Relaxed crystal structures

Y3Pd4Ge4 (Immm), relaxed in r2SCAN:
{"group": "Immm", "cell": {"a": 13.933, "b": 7.064, "c": 4.17}, "sites": [["Y", "2d", 0.5, 0, 0.5], ["Y", "4e", 0.1262, 0, 0], ["Pd", "8n", 0.3238, 0.2007, 0], ["Ge", "4f", 0.218, 0.5, 0], ["Ge", "4h", 0, 0.1877, 0.5]]}

Sc3Pt4Si4 (Immm), relaxed in r2SCAN:
{"group": "Immm", "cell": {"a": 13.041, "b": 6.867, "c": 3.968}, "sites": [["Sc", "2d", 0.5, 0, 0.5], ["Sc", "4e", 0.1215, 0, 0], ["Pt", "8n", 0.329, 0.2035, 0], ["Si", "4f", 0.222, 0.5, 0], ["Si", "4h", 0, 0.1789, 0.5]]}

Lu3Pt4Si4 (Immm), relaxed in r2SCAN:
{"group": "Immm", "cell": {"a": 13.302, "b": 6.92, "c": 4.056}, "sites": [["Lu", "2d", 0.5, 0, 0.5], ["Lu", "4e", 0.1229, 0, 0], ["Pt", "8n", 0.3285, 0.2025, 0], ["Si", "4f", 0.2223, 0.5, 0], ["Si", "4h", 0, 0.181, 0.5]]}

Sc3Pt4Si4 (Immm), relaxed in r2SCAN:
{"group": "Immm", "cell": {"a": 3.709, "b": 4.08, "c": 24.501}, "sites": [["Sc", "2a", 0, 0, 0], ["Sc", "4j", 0.5, 0, 0.3566], ["Pt", "4i", 0, 0, 0.2541], ["Pt", "4j", 0.5, 0, 0.0944], ["Si", "4i", 0, 0, 0.453], ["Si", "4j", 0.5, 0, 0.189]]}

Sc3Pt4Si4 (Immm), relaxed in PBEsol:
{"group": "Immm", "cell": {"a": 12.982, "b": 6.843, "c": 3.939}, "sites": [["Sc", "2d", 0.5, 0, 0.5], ["Sc", "4e", 0.1212, 0, 0], ["Pt", "8n", 0.3284, 0.2033, 0], ["Si", "4f", 0.2213, 0.5, 0], ["Si", "4h", 0, 0.1796, 0.5]]}

Sc3Ni4Si4 (Immm), relaxed in PBEsol:
{"group": "Immm", "cell": {"a": 12.511, "b": 6.407, "c": 3.805}, "sites": [["Sc", "2d", 0.5, 0, 0.5], ["Sc", "4e", 0.1256, 0, 0], ["Ni", "8n", 0.323, 0.1964, 0], ["Si", "4f", 0.2196, 0.5, 0], ["Si", "4h", 0, 0.1906, 0.5]]}
